Relaxed structures: P42/mnm TaO2(100) on R-3c IrF3(0001)

3 cells of TaO2(100) on 2 of IrF3(0001), with [010] along [1-210]; the film is strained by −1.1% and −1.2% in the plane and +1.5% along its normal. The learned potential PET-MAD placed the film on the substrate, for up to three pairs of terminations. DFT then relaxed up to 6 Å on each side of the interface, with the rest of the substrate held and the rest of the film rigid, and the same atoms of each slab alone.

The slab of R-3c IrF3(0001) alone (48 F and 16 Ir atoms), relaxed in r2SCAN+rVV10:
64
Lattice="4.8882 0 0 0 8.4665 0 0 0 32" pbc="T T F"
F 3.887 3.085 7.029
F 3.041 5.854 7.107
Ir 4.754 4.928 7.267
F 1.517 3.816 7.392
F 0.719 6.734 7.448
F 3.094 8.405 7.445
F 0.977 1.347 7.631
Ir 0.244 2.783 8.575
Ir 2.38 7.048 8.552
F 4.108 1.48 9.706
F 4.062 7.103 9.68
F 1.608 5.569 9.757
F 1.685 8.415 9.841
F 1.693 2.677 9.92
F 4.16 4.165 9.88
Ir 4.886 0.01 10.911
Ir 2.465 4.212 10.956
F 0.789 1.455 12.086
F 3.309 2.822 12.086
F 0.789 4.19 12.086
F 3.234 5.688 12.086
F 0.865 7.056 12.086
F 3.234 8.423 12.086
Ir 2.444 1.411 13.22
Ir 0 5.644 13.22
F 1.579 0 14.353
F 4.099 1.367 14.353
F 1.655 2.866 14.353
F 4.023 4.233 14.353
F 1.655 5.601 14.353
F 4.099 7.099 14.353
Ir 0 2.822 15.487
Ir 2.444 7.056 15.487
F 3.234 0.044 16.62
F 0.865 1.411 16.62
F 3.234 2.778 16.62
F 0.789 4.277 16.62
F 3.309 5.644 16.62
F 0.789 7.012 16.62
Ir 0 0 17.754
Ir 2.444 4.233 17.754
F 4.069 1.429 18.898
F 1.567 2.818 18.872
F 4.09 4.212 18.9
F 1.669 5.686 18.894
F 4.061 7.069 18.93
F 1.639 8.426 18.903
Ir 2.403 1.418 20.044
Ir 0.032 5.636 20.05
F 3.187 2.882 21.147
F 0.784 4.148 21.147
F 3.275 0.044 21.208
F 0.797 1.474 21.215
F 3.318 5.591 21.232
F 0.941 7.014 21.19
Ir 4.719 2.926 22.433
Ir 2.594 7.064 22.41
F 4.208 7.135 23.352
F 1.475 2.918 23.505
F 1.813 8.394 23.471
F 2.155 5.608 23.729
F 3.921 2.023 24.045
Ir 3.145 3.896 24
F 4.499 4.748 24.974

The strained slab of P42/mnm TaO2(100) alone (30 O and 15 Ta atoms), relaxed in r2SCAN+rVV10:
45
Lattice="4.8882 0 0 0 8.4665 0 0 0 25.6" pbc="T T F"
O 0.757 1.222 6.481
O 1.368 4.062 6.915
O 1.359 6.86 6.912
Ta 0.567 2.527 7.89
Ta 0.571 8.393 7.902
Ta 0.848 5.46 8.03
O 4.063 1.228 8.531
O 4.338 4.104 8.658
O 4.34 6.821 8.666
O 1.858 2.668 9.325
O 1.866 8.257 9.33
O 2.094 5.465 9.441
Ta 3.075 1.237 10.327
Ta 3.157 3.886 10.352
Ta 3.163 7.037 10.36
O 4.215 5.466 11.224
O 4.307 2.614 11.338
O 4.307 8.317 11.337
O 1.831 4.061 11.822
O 1.834 6.866 11.822
O 1.811 1.23 11.867
Ta 0.714 2.641 12.845
Ta 0.714 5.463 12.845
Ta 0.714 8.286 12.845
O 4.486 1.23 13.887
O 4.486 4.053 13.887
O 4.486 6.875 13.887
O 2.004 2.648 14.378
O 2.004 5.47 14.378
O 2.004 8.292 14.378
Ta 3.176 1.235 15.344
Ta 3.176 4.057 15.344
Ta 3.176 6.879 15.344
O 4.367 2.646 16.359
O 4.367 5.468 16.359
O 4.367 8.29 16.359
O 2.07 1.23 17.059
O 2.07 4.052 17.059
O 2.07 6.875 17.059
Ta 0.774 2.64 17.748
Ta 0.774 5.462 17.748
Ta 0.774 8.284 17.748
O 0.344 1.23 19.006
O 0.344 4.052 19.006
O 0.344 6.874 19.006

The interface (48 F, 16 Ir, 30 O and 15 Ta atoms), relaxed in r2SCAN+rVV10:
109
Lattice="4.8882 0 0 0 8.4665 0 0 0 44.8" pbc="T T F"
F 0.985 0.244 6.885
F 1.839 3.007 7.013
Ir 0.125 2.086 7.142
F 3.358 0.984 7.253
F 4.171 3.898 7.333
F 1.792 5.57 7.333
F 3.893 6.979 7.518
Ir 2.514 4.221 8.439
Ir 4.642 8.421 8.443
F 3.284 2.744 9.633
F 0.835 4.272 9.562
F 0.78 7.122 9.581
F 0.733 1.344 9.749
F 3.208 5.597 9.72
F 3.212 8.319 9.805
Ir 2.426 1.391 10.837
Ir 0.009 5.655 10.79
F 1.579 0 11.968
F 4.099 1.367 11.968
F 1.655 2.866 11.968
F 4.023 4.233 11.968
F 1.655 5.601 11.968
F 4.099 7.099 11.968
Ir 0 2.822 13.102
Ir 2.444 7.056 13.102
F 3.234 0.044 14.236
F 0.865 1.411 14.236
F 3.234 2.778 14.236
F 0.789 4.277 14.236
F 3.309 5.644 14.236
F 0.789 7.012 14.236
Ir 0 0 15.369
Ir 2.444 4.233 15.369
F 4.099 1.455 16.503
F 1.579 2.822 16.503
F 4.099 4.19 16.503
F 1.655 5.688 16.503
F 4.023 7.056 16.503
F 1.655 8.423 16.503
Ir 2.444 1.411 17.637
Ir 0 5.644 17.637
F 0.801 7.116 18.747
F 3.345 0.035 18.785
F 0.786 1.387 18.781
F 3.232 2.838 18.813
F 0.821 4.198 18.777
F 3.239 5.595 18.776
Ir 2.453 7.073 19.881
Ir 4.878 2.798 19.972
F 1.526 5.664 20.924
F 1.674 0.047 21.026
F 1.59 2.767 21.149
F 4.064 6.98 21.097
F 4.085 1.389 21.164
F 4.161 4.213 21.19
Ir 2.381 4.337 22.171
Ir 0.106 8.348 22.238
F 0.908 6.917 23.283
F 1.024 1.204 23.438
F 3.172 3.013 23.395
F 3.431 8.196 23.51
Ir 2.575 1.073 24.676
F 1.462 5.149 25.304
F 1.492 2.492 25.6
O 3.775 6.66 25.714
O 3.904 3.834 25.847
O 4.221 1.012 25.904
Ta 2.862 5.231 26.53
Ta 3.005 8.079 26.67
Ta 3.141 2.413 26.8
O 1.916 6.697 27.61
O 2.033 1.018 27.799
O 2.036 3.852 27.774
O 4.327 5.273 28.083
O 4.388 8.135 28.113
O 4.498 2.434 28.252
Ta 0.601 0.931 29.243
Ta 0.556 4.004 29.188
Ta 0.523 6.66 29.173
O 1.591 2.456 30.165
O 1.684 5.295 30.21
O 1.685 8.052 30.213
O 4.106 3.856 30.647
O 4.097 6.69 30.649
O 4.109 1.036 30.652
Ta 3.021 2.451 31.699
Ta 3.021 5.273 31.699
Ta 3.021 8.095 31.699
O 1.905 1.039 32.74
O 1.905 3.861 32.74
O 1.905 6.684 32.74
O 4.311 2.444 33.232
O 4.311 5.266 33.232
O 4.311 8.088 33.232
Ta 0.596 1.035 34.198
Ta 0.596 3.857 34.198
Ta 0.596 6.679 34.198
O 1.787 2.446 35.212
O 1.787 5.268 35.212
O 1.787 8.09 35.212
O 4.377 1.04 35.913
O 4.377 3.862 35.913
O 4.377 6.684 35.913
Ta 3.082 2.452 36.602
Ta 3.082 5.274 36.602
Ta 3.082 8.096 36.602
O 2.652 1.04 37.859
O 2.652 3.862 37.859
O 2.652 6.684 37.859

The slab of R-3c IrF3(0001) alone (48 F and 16 Ir atoms), relaxed in r2SCAN+rVV10:
64
Lattice="4.8882 0 0 0 8.4665 0 0 0 30.24" pbc="T T F"
F 0.985 0.244 6.634
F 1.839 3.007 6.762
Ir 0.125 2.086 6.891
F 3.358 0.984 7.002
F 4.171 3.898 7.082
F 1.792 5.57 7.082
F 3.893 6.979 7.267
Ir 2.514 4.221 8.188
Ir 4.642 8.421 8.192
F 0.835 4.272 9.311
F 0.78 7.122 9.33
F 3.284 2.744 9.383
F 0.733 1.344 9.498
F 3.208 5.597 9.469
F 3.212 8.319 9.554
Ir 0.009 5.655 10.539
Ir 2.426 1.391 10.586
F 1.579 0 11.717
F 4.099 1.367 11.717
F 1.655 2.866 11.717
F 4.023 4.233 11.717
F 1.655 5.601 11.717
F 4.099 7.099 11.717
Ir 0 2.822 12.851
Ir 2.444 7.056 12.851
F 3.234 0.044 13.985
F 0.865 1.411 13.985
F 3.234 2.778 13.985
F 0.789 4.277 13.985
F 3.309 5.644 13.985
F 0.789 7.012 13.985
Ir 0 0 15.118
Ir 2.444 4.233 15.118
F 4.099 1.455 16.252
F 1.579 2.822 16.252
F 4.099 4.19 16.252
F 1.655 5.688 16.252
F 4.023 7.056 16.252
F 1.655 8.423 16.252
Ir 2.444 1.411 17.386
Ir 0 5.644 17.386
F 3.27 2.853 18.508
F 0.91 4.243 18.477
F 3.217 5.637 18.499
F 0.819 1.363 18.565
F 0.782 7.064 18.564
F 3.25 8.454 18.561
Ir 0.044 2.866 19.636
Ir 2.431 7.033 19.718
F 4.122 4.403 20.648
F 1.757 2.944 20.687
F 4.055 1.506 20.818
F 4.135 7.125 20.76
F 1.649 5.559 20.915
F 1.63 8.422 20.93
Ir 4.83 0.033 22.041
Ir 2.698 4.272 22.023
F 3.452 5.699 22.942
F 3.148 0.372 23.093
F 0.671 7.138 23.144
F 3.977 3.28 23.199
Ir 2.326 2.172 23.368
F 0.626 1.245 23.457
F 1.483 4.018 23.595
